Relaxed structures from a DFT study of the etch step (*O)2(*S)SiF + HF(g) + H2O(g) → (*O)(*S)SiF2 + *OH + H2O(g) (HF breaking the Si-O back bond, with H2O as the proton's relay; S in place of one of the site's O neighbours) on α-cristobalite SiO2(101) with 4.9 single silanols per nm²

They can include metastable forms and reference structures, such as a clean host or a free molecule. Learned potentials proposed many of the starting structures, and made any amorphous part.

A slab (F2H18O63SSi32), relaxed in r2SCAN+rVV10 with the first 40 atoms held:
116
Lattice="12.8567 0 0 -2.0524 12.6918 0 0 0 25" pbc="T T F"
H 7.08 2.814 6
H 3.353 5.987 6
H -0.375 9.16 6
H 8.755 12.333 6
H 1.73 0.184 6.474
H 10.859 3.357 6.474
H 7.132 6.53 6.474
H 3.405 9.703 6.474
O 5.86 1.102 7.332
O 2.133 4.275 7.332
O 11.262 7.448 7.332
O 7.535 10.621 7.332
Si 6.589 2.542 7.355
Si 2.862 5.715 7.355
Si -0.866 8.888 7.355
Si 8.264 12.061 7.355
Si 2.254 0.295 7.843
O 9.267 0.518 7.774
Si 11.383 3.467 7.843
O 5.539 3.691 7.774
Si 7.656 6.64 7.843
O 1.812 6.864 7.774
Si 3.929 9.813 7.843
O 10.941 10.037 7.774
O 0 2.816 7.898
O 9.129 5.989 7.898
O 5.402 9.162 7.898
O 1.675 12.335 7.898
Si 5.232 0.017 8.345
O 2.383 1.84 8.29
Si 1.505 3.19 8.345
O 11.512 5.013 8.29
Si 10.634 6.363 8.345
O 7.785 8.186 8.29
Si 6.907 9.536 8.345
O 4.058 11.358 8.29
O 7.806 2.577 8.414
O 4.078 5.75 8.414
O 0.351 8.923 8.414
O 9.481 12.096 8.414
Si 9.101 1.714 8.855
O 10.406 2.668 8.867
Si 5.377 4.89 8.853
O 6.679 5.847 8.863
Si 1.65 8.064 8.856
O 2.953 9.021 8.862
Si 10.778 11.237 8.85
O -0.775 12.192 8.863
O 5.219 0.649 9.831
O 1.562 3.921 9.777
O 10.674 7.031 9.811
O 6.924 10.171 9.827
O 5.217 4.285 10.35
O 10.56 10.666 10.342
O 8.906 1.132 10.369
O 1.466 7.49 10.354
O 0.341 2.181 11.217
Si 0.974 3.665 11.247
O 9.156 5.469 11.242
Si 4.567 0.416 11.286
Si 10.013 6.84 11.263
O 5.524 8.509 11.305
Si 6.288 9.93 11.286
O 1.755 11.687 11.32
O 3.584 1.643 11.65
O -0.125 4.787 11.619
O 9.047 8.08 11.605
O 5.258 11.145 11.599
Si 9.59 1.448 11.805
O 11.071 0.834 11.888
Si 5.747 4.503 11.864
Si 1.973 7.693 11.883
Si -1.74 10.863 11.851
O 9.698 3.04 12.042
O -0.306 10.15 12.002
O 7.223 3.886 12.11
O 3.441 7.055 12.082
O 5.832 6.065 12.227
O -1.517 12.425 12.198
Si 12.602 1.132 12.297
O 2.177 3.782 12.318
Si 8.764 4.332 12.323
O 2.095 9.255 12.266
O 5.768 0.436 12.381
O 11.18 6.796 12.38
Si 4.977 7.431 12.396
O 7.452 10.004 12.399
Si 1.198 10.595 12.398
Si -0.359 5.931 12.747
Si 3.382 2.805 12.766
O 0.923 6.906 12.837
Si 8.789 9.178 12.771
Si 4.931 12.161 12.801
O 4.76 3.68 12.872
O 10.052 10.181 12.861
S 8.611 0.598 13.509
O -0.139 1.781 13.783
O 8.991 4.866 13.837
O 5.112 8.013 13.894
O 1.172 11.206 13.885
F 4.463 11.329 14.062
H 0.745 1.753 14.18
O 2.914 2.206 14.188
H 9.907 4.884 14.152
O -0.746 5.234 14.168
H 5.991 8.182 14.25
O 8.442 8.467 14.188
H 1.938 11.592 14.326
H 5.847 2.951 14.369
H -0.28 4.429 14.416
H 8.99 7.742 14.496
H 3.448 1.522 14.642
H 7.082 2.06 14.61
O 6.252 2.356 15.021
H 5.363 1.256 15.226
F 4.644 0.559 15.306

A slab (F2H18O63SSi32), relaxed in r2SCAN+rVV10 with the first 40 atoms held:
116
Lattice="12.8567 0 0 -2.0524 12.6918 0 0 0 25" pbc="T T F"
H 7.08 2.814 6
H 3.353 5.987 6
H -0.375 9.16 6
H 8.755 12.333 6
H 1.73 0.184 6.474
H 10.859 3.357 6.474
H 7.132 6.53 6.474
H 3.405 9.703 6.474
O 5.86 1.102 7.332
O 2.133 4.275 7.332
O 11.262 7.448 7.332
O 7.535 10.621 7.332
Si 6.589 2.542 7.355
Si 2.862 5.715 7.355
Si -0.866 8.888 7.355
Si 8.264 12.061 7.355
Si 2.254 0.295 7.843
O 9.267 0.518 7.774
Si 11.383 3.467 7.843
O 5.539 3.691 7.774
Si 7.656 6.64 7.843
O 1.812 6.864 7.774
Si 3.929 9.813 7.843
O 10.941 10.037 7.774
O 0 2.816 7.898
O 9.129 5.989 7.898
O 5.402 9.162 7.898
O 1.675 12.335 7.898
Si 5.232 0.017 8.345
O 2.383 1.84 8.29
Si 1.505 3.19 8.345
O 11.512 5.013 8.29
Si 10.634 6.363 8.345
O 7.785 8.186 8.29
Si 6.907 9.536 8.345
O 4.058 11.358 8.29
O 7.806 2.577 8.414
O 4.078 5.75 8.414
O 0.351 8.923 8.414
O 9.481 12.096 8.414
Si 5.381 4.893 8.846
Si 10.776 11.238 8.849
Si 9.095 1.712 8.856
O 10.407 2.661 8.865
O 6.679 5.853 8.861
Si 1.65 8.064 8.852
O 2.951 9.023 8.864
O -0.774 12.19 8.866
O 5.223 0.638 9.836
O 1.566 3.842 9.821
O 10.705 7.054 9.798
O 6.924 10.183 9.824
O 5.236 4.288 10.335
O 1.472 7.474 10.346
O 10.548 10.671 10.344
O 8.849 1.135 10.36
O 9.283 5.386 11.176
Si 10.062 6.797 11.248
Si 4.577 0.405 11.292
O 0.3 2.144 11.323
Si 0.991 3.601 11.304
O 5.521 8.518 11.278
Si 6.301 9.931 11.288
O 1.739 11.683 11.311
O 9.036 7.982 11.61
O 5.284 11.142 11.642
O 3.602 1.634 11.668
O -0.076 4.76 11.655
O 11.026 0.71 11.755
Si 9.565 1.392 11.792
Si 5.816 4.516 11.831
Si 2.007 7.664 11.866
Si 11.094 10.816 11.858
O 7.292 3.894 12.026
O -0.308 10.129 11.976
O 9.755 2.976 12.058
O 3.475 7.029 12.051
O 5.906 6.085 12.182
O 2.121 9.236 12.234
Si 12.501 1.057 12.319
Si 8.834 4.29 12.281
Si 1.201 10.554 12.348
O -1.568 12.365 12.296
O 5.754 0.401 12.403
O 2.18 3.69 12.4
O 11.233 6.79 12.362
Si 5.011 7.42 12.365
O 7.479 9.955 12.39
Si 3.487 2.819 12.775
O 4.811 3.732 12.823
Si -0.318 5.923 12.759
O 0.97 6.895 12.843
Si 8.785 9.086 12.769
Si 4.944 12.165 12.838
O 10.064 10.075 12.859
S 8.59 0.635 13.529
O 12.482 1.687 13.813
O 9.047 4.902 13.772
O 5.128 7.999 13.867
O 1.175 11.141 13.865
H 9.95 4.873 14.12
F 4.441 11.334 14.093
O -0.713 5.255 14.192
H 6.005 8.159 14.232
O 8.435 8.369 14.182
O 3.218 2.216 14.261
H 8.823 7.509 14.368
H 1.99 11.3 14.357
H -0.044 1.125 14.531
H -0.222 4.479 14.477
H -0.247 12.218 14.721
H 1.991 1.042 14.802
H 3.941 1.814 14.763
O 1.628 0.283 15.306
H 3.109 0.181 15.97
F 4.07 0.229 16.015

A slab (F2H18O63SSi32), relaxed in r2SCAN+rVV10 with the first 40 atoms held:
116
Lattice="12.8567 0 0 -2.0524 12.6918 0 0 0 25" pbc="T T F"
H 7.08 2.814 6
H 3.353 5.987 6
H -0.375 9.16 6
H 8.755 12.333 6
H 1.73 0.184 6.474
H 10.859 3.357 6.474
H 7.132 6.53 6.474
H 3.405 9.703 6.474
O 5.86 1.102 7.332
O 2.133 4.275 7.332
O 11.262 7.448 7.332
O 7.535 10.621 7.332
Si 6.589 2.542 7.355
Si 2.862 5.715 7.355
Si -0.866 8.888 7.355
Si 8.264 12.061 7.355
Si 2.254 0.295 7.843
O 9.267 0.518 7.774
Si 11.383 3.467 7.843
O 5.539 3.691 7.774
Si 7.656 6.64 7.843
O 1.812 6.864 7.774
Si 3.929 9.813 7.843
O 10.941 10.037 7.774
O 0 2.816 7.898
O 9.129 5.989 7.898
O 5.402 9.162 7.898
O 1.675 12.335 7.898
Si 5.232 0.017 8.345
O 2.383 1.84 8.29
Si 1.505 3.19 8.345
O 11.512 5.013 8.29
Si 10.634 6.363 8.345
O 7.785 8.186 8.29
Si 6.907 9.536 8.345
O 4.058 11.358 8.29
O 7.806 2.577 8.414
O 4.078 5.75 8.414
O 0.351 8.923 8.414
O 9.481 12.096 8.414
Si 5.379 4.891 8.849
Si 10.775 11.238 8.849
Si 9.098 1.714 8.857
O 10.408 2.664 8.867
O 6.679 5.849 8.86
Si 1.651 8.063 8.85
O 2.95 9.024 8.863
O -0.775 12.19 8.867
O 5.208 0.642 9.836
O 1.562 3.86 9.806
O 10.718 7.038 9.808
O 6.932 10.186 9.821
O 5.219 4.287 10.336
O 1.481 7.465 10.341
O 10.537 10.675 10.344
O 8.873 1.148 10.37
O 9.292 5.359 11.169
Si 4.6 0.429 11.315
Si 1.037 3.623 11.303
Si 10.081 6.763 11.257
O 5.565 8.499 11.278
Si 6.326 9.921 11.289
O 0.393 2.143 11.369
O 1.769 11.704 11.372
O 9.059 7.948 11.63
O 11.079 0.748 11.742
O 3.626 1.646 11.721
O -0.078 4.743 11.653
O 5.297 11.118 11.65
Si 9.597 1.386 11.801
Si 5.811 4.495 11.831
Si -1.744 10.795 11.849
Si 2.037 7.671 11.85
O -0.287 10.108 11.917
O 7.291 3.859 11.973
O 3.502 7.03 12.035
O 9.766 2.97 12.114
O 5.93 6.065 12.18
O 2.145 9.24 12.212
Si 12.556 1.047 12.323
Si 8.816 4.273 12.271
O -1.556 12.338 12.314
O 5.819 0.428 12.382
O 2.246 3.781 12.351
O 11.241 6.721 12.387
Si 5.04 7.404 12.36
O 7.518 9.951 12.376
Si 1.206 10.546 12.355
Si 3.483 2.841 12.825
Si -0.267 5.91 12.758
O 0.998 6.907 12.837
Si 8.809 9.069 12.772
Si 4.971 12.158 12.837
O 4.836 3.725 12.852
O 10.102 10.04 12.861
S 8.663 0.567 13.527
O 8.968 4.917 13.761
O 12.561 1.553 13.876
O 5.147 7.981 13.864
O 1.095 11.042 13.891
H -0.39 2.494 14.056
F 4.451 11.347 14.095
H 9.812 4.789 14.207
O -0.511 5.182 14.203
H 6.02 8.153 14.232
O 8.447 8.36 14.187
O 3.084 2.32 14.285
H 8.77 7.465 14.334
H 1.814 11.464 14.38
H 3.604 1.673 14.791
H -0.476 11.857 14.839
H 0.086 5.411 14.919
H 0.94 0.549 15.073
O -0.62 12.533 15.521
H 2.81 0.143 15.753
F 3.81 0.268 15.761

A slab (F2H18O63SSi32), relaxed in r2SCAN+rVV10 with the first 40 atoms held:
116
Lattice="12.8567 0 0 -2.0524 12.6918 0 0 0 25" pbc="T T F"
H 7.08 2.814 6
H 3.353 5.987 6
H -0.375 9.16 6
H 8.755 12.333 6
H 1.73 0.184 6.474
H 10.859 3.357 6.474
H 7.132 6.53 6.474
H 3.405 9.703 6.474
O 5.86 1.102 7.332
O 2.133 4.275 7.332
O 11.262 7.448 7.332
O 7.535 10.621 7.332
Si 6.589 2.542 7.355
Si 2.862 5.715 7.355
Si -0.866 8.888 7.355
Si 8.264 12.061 7.355
Si 2.254 0.295 7.843
O 9.267 0.518 7.774
Si 11.383 3.467 7.843
O 5.539 3.691 7.774
Si 7.656 6.64 7.843
O 1.812 6.864 7.774
Si 3.929 9.813 7.843
O 10.941 10.037 7.774
O 0 2.816 7.898
O 9.129 5.989 7.898
O 5.402 9.162 7.898
O 1.675 12.335 7.898
Si 5.232 0.017 8.345
O 2.383 1.84 8.29
Si 1.505 3.19 8.345
O 11.512 5.013 8.29
Si 10.634 6.363 8.345
O 7.785 8.186 8.29
Si 6.907 9.536 8.345
O 4.058 11.358 8.29
O 7.806 2.577 8.414
O 4.078 5.75 8.414
O 0.351 8.923 8.414
O 9.481 12.096 8.414
Si 1.65 8.064 8.847
Si 10.775 11.236 8.839
Si 9.105 1.712 8.864
O 10.408 2.669 8.865
Si 5.377 4.892 8.855
O 6.679 5.849 8.862
O 2.951 9.024 8.864
O -0.775 12.189 8.866
O 5.213 0.633 9.843
O 1.539 3.907 9.784
O 10.671 7.043 9.807
O 6.948 10.176 9.823
O 1.463 7.472 10.336
O 10.526 10.635 10.312
O 8.959 1.122 10.382
O 5.206 4.31 10.355
Si 4.576 0.414 11.308
O 0.37 2.19 11.313
Si 0.994 3.679 11.274
O 9.232 5.443 11.258
Si 10.044 6.836 11.277
O 5.541 8.525 11.297
Si 6.336 9.934 11.289
O 1.732 11.697 11.348
O 9.058 8.055 11.642
O 5.308 11.149 11.609
O 3.605 1.641 11.699
O -0.097 4.798 11.665
Si 9.62 1.43 11.839
Si 2.018 7.671 11.843
Si -1.725 10.81 11.794
Si 5.783 4.499 11.862
O -0.294 10.067 11.881
O 11.106 0.806 11.969
O 7.26 3.869 12.002
O 3.487 7.033 12.009
O 9.741 3.022 12.062
O -1.467 12.37 12.135
O 5.886 6.066 12.245
O 2.154 9.243 12.212
Si 12.654 1.075 12.327
O 2.227 3.817 12.302
Si 8.782 4.305 12.318
Si 1.186 10.532 12.331
O 5.76 0.381 12.415
O 11.237 6.819 12.365
Si 5.017 7.417 12.362
O 7.495 9.979 12.405
Si 3.432 2.848 12.778
Si -0.314 5.97 12.771
O 0.993 6.92 12.841
Si 8.836 9.161 12.812
Si 4.971 12.161 12.815
O 4.796 3.705 12.869
O 10.105 10.167 12.858
S 8.597 0.632 13.534
O 8.89 4.835 13.84
O 0.026 1.568 13.871
O 5.239 7.961 13.877
O 1.056 11.023 13.869
H 0.914 1.934 14.042
F 4.504 11.262 14.049
H 4.846 8.8 14.135
O 2.89 2.303 14.201
H 9.763 5.006 14.212
O -0.681 5.348 14.225
O 8.7 8.519 14.282
H 1.716 11.546 14.34
H 7.894 8.037 14.49
H -0.013 4.869 14.719
H 3.343 1.633 14.751
H -0.634 11.509 14.946
H 0.634 0.137 15.112
O -0.827 12.216 15.582
H 2.55 0.021 15.747
F 3.524 0.288 15.734

A slab (F2H16O62SSi32), relaxed in r2SCAN+rVV10 with the first 40 atoms held:
113
Lattice="12.8567 0 0 -2.0524 12.6918 0 0 0 25" pbc="T T F"
H 7.08 2.814 6
H 3.353 5.987 6
H -0.375 9.16 6
H 8.755 12.333 6
H 1.73 0.184 6.474
H 10.859 3.357 6.474
H 7.132 6.53 6.474
H 3.405 9.703 6.474
O 5.86 1.102 7.332
O 2.133 4.275 7.332
O 11.262 7.448 7.332
O 7.535 10.621 7.332
Si 6.589 2.542 7.355
Si 2.862 5.715 7.355
Si -0.866 8.888 7.355
Si 8.264 12.061 7.355
Si 2.254 0.295 7.843
O 9.267 0.518 7.774
Si 11.383 3.467 7.843
O 5.539 3.691 7.774
Si 7.656 6.64 7.843
O 1.812 6.864 7.774
Si 3.929 9.813 7.843
O 10.941 10.037 7.774
O 0 2.816 7.898
O 9.129 5.989 7.898
O 5.402 9.162 7.898
O 1.675 12.335 7.898
Si 5.232 0.017 8.345
O 2.383 1.84 8.29
Si 1.505 3.19 8.345
O 11.512 5.013 8.29
Si 10.634 6.363 8.345
O 7.785 8.186 8.29
Si 6.907 9.536 8.345
O 4.058 11.358 8.29
O 7.806 2.577 8.414
O 4.078 5.75 8.414
O 0.351 8.923 8.414
O 9.481 12.096 8.414
Si 10.779 11.238 8.848
Si 9.096 1.711 8.861
O 10.406 2.658 8.869
Si 5.378 4.894 8.851
O 6.679 5.849 8.861
Si 1.648 8.065 8.852
O 2.951 9.022 8.862
O -0.772 12.191 8.862
O 5.258 0.629 9.841
O 1.574 3.895 9.793
O 10.645 7.037 9.81
O 6.992 10.149 9.825
O 5.2 4.319 10.349
O 10.568 10.674 10.341
O 8.853 1.1 10.369
O 1.441 7.508 10.353
H 5.444 11.976 10.802
O 0.205 2.207 11.172
Si 0.917 3.655 11.239
Si 4.566 0.469 11.289
O 9.122 5.511 11.273
Si 9.983 6.879 11.273
O 5.424 8.606 11.324
Si 6.269 9.985 11.258
O 5.24 11.238 11.389
O 1.752 11.74 11.354
O 3.553 1.697 11.566
O -0.143 4.824 11.569
O 9.028 8.132 11.608
Si 9.499 1.458 11.83
O 10.979 0.831 11.925
Si 5.707 4.551 11.872
Si 1.937 7.694 11.884
Si 11.088 10.906 11.855
O 9.622 3.056 11.973
O -0.321 10.215 12.04
O 7.174 3.921 12.097
O 3.409 7.068 12.073
O 5.806 6.123 12.229
O -1.565 12.476 12.186
Si 12.516 1.162 12.28
Si 8.712 4.353 12.328
O 2.052 9.256 12.301
O 5.736 0.596 12.398
O 2.06 3.695 12.382
O 11.173 6.828 12.366
Si 4.942 7.476 12.384
O 7.394 10.011 12.411
Si 1.201 10.626 12.393
Si 3.37 2.816 12.737
Si -0.391 5.935 12.728
O 4.67 3.768 12.833
O 0.896 6.911 12.844
Si 8.761 9.221 12.79
O 10.013 10.245 12.856
Si 6.623 0.138 13.637
S 8.654 0.634 13.613
O -0.195 1.834 13.757
O 8.919 4.833 13.854
O 5.198 8.007 13.899
O 1.357 11.321 13.854
F 4.421 11.292 14.001
O -0.756 5.193 14.129
H 4.925 8.904 14.113
H 0.668 1.734 14.18
O 3.026 2.123 14.165
H 9.814 5.026 14.159
O 8.636 8.541 14.247
H -0.412 4.304 14.267
H 7.824 8.066 14.447
H 3.71 1.609 14.605
H 1.32 10.767 14.636
F 5.98 0.852 14.904

A slab (F2H16O62SSi32), relaxed in r2SCAN+rVV10 with the first 40 atoms held:
113
Lattice="12.8567 0 0 -2.0524 12.6918 0 0 0 25" pbc="T T F"
H 7.08 2.814 6
H 3.353 5.987 6
H -0.375 9.16 6
H 8.755 12.333 6
H 1.73 0.184 6.474
H 10.859 3.357 6.474
H 7.132 6.53 6.474
H 3.405 9.703 6.474
O 5.86 1.102 7.332
O 2.133 4.275 7.332
O 11.262 7.448 7.332
O 7.535 10.621 7.332
Si 6.589 2.542 7.355
Si 2.862 5.715 7.355
Si -0.866 8.888 7.355
Si 8.264 12.061 7.355
Si 2.254 0.295 7.843
O 9.267 0.518 7.774
Si 11.383 3.467 7.843
O 5.539 3.691 7.774
Si 7.656 6.64 7.843
O 1.812 6.864 7.774
Si 3.929 9.813 7.843
O 10.941 10.037 7.774
O 0 2.816 7.898
O 9.129 5.989 7.898
O 5.402 9.162 7.898
O 1.675 12.335 7.898
Si 5.232 0.017 8.345
O 2.383 1.84 8.29
Si 1.505 3.19 8.345
O 11.512 5.013 8.29
Si 10.634 6.363 8.345
O 7.785 8.186 8.29
Si 6.907 9.536 8.345
O 4.058 11.358 8.29
O 7.806 2.577 8.414
O 4.078 5.75 8.414
O 0.351 8.923 8.414
O 9.481 12.096 8.414
Si 5.379 4.892 8.848
Si 10.78 11.238 8.847
Si 9.094 1.708 8.86
O 10.405 2.659 8.868
O 6.679 5.852 8.863
Si 1.652 8.066 8.855
O 2.953 9.025 8.863
O -0.774 12.195 8.866
O 5.224 0.701 9.796
O 1.574 3.842 9.818
O 10.696 7.018 9.815
O 6.879 10.209 9.816
O 5.222 4.294 10.341
O 10.586 10.661 10.34
O 8.852 1.112 10.365
O 1.499 7.503 10.362
O 9.305 5.352 11.247
Si 4.722 0.495 11.307
O 0.302 2.146 11.32
Si 1.011 3.596 11.305
Si 10.104 6.756 11.29
Si 6.45 9.905 11.333
O 5.713 8.47 11.382
O 2.141 11.682 11.49
O 3.571 1.579 11.658
O -0.045 4.755 11.666
O 9.091 7.937 11.683
O 11.031 0.652 11.752
Si 9.579 1.352 11.794
Si 5.802 4.457 11.844
O -0.103 10.262 11.8
Si -1.611 10.828 11.809
Si 2.078 7.663 11.87
O 5.42 11.04 11.909
O 7.28 3.789 11.975
O 3.564 7.038 11.991
O 9.762 2.934 12.056
O 6.006 0.742 12.277
Si 12.511 1.038 12.286
H 6.43 1.608 12.305
Si 8.813 4.228 12.298
O 5.928 6 12.268
O 2.211 9.212 12.315
O 7.745 10.019 12.282
O -1.521 12.381 12.251
O 2.203 3.669 12.394
O 11.304 6.766 12.37
Si 5.093 7.375 12.407
Si 1.362 10.587 12.397
Si 3.471 2.741 12.795
O 4.819 3.632 12.823
Si -0.246 5.916 12.78
O 1.062 6.865 12.844
Si 8.983 9.111 12.796
O 10.327 10.005 12.847
Si 5.425 11.702 13.379
S 8.635 0.752 13.634
O 12.509 1.691 13.78
O 8.905 4.754 13.823
O 5.285 7.853 13.941
O 1.172 11.127 13.912
F 3.991 11.699 14.069
H 9.775 4.957 14.185
O -0.614 5.274 14.227
H 5.292 8.784 14.184
O 3.311 2.12 14.278
O 8.756 8.543 14.287
H 2.625 1.461 14.412
F 6.087 10.618 14.365
H 1.976 11.376 14.377
H 12.075 1.2 14.482
H 7.967 8.022 14.462
H -0.06 4.564 14.56
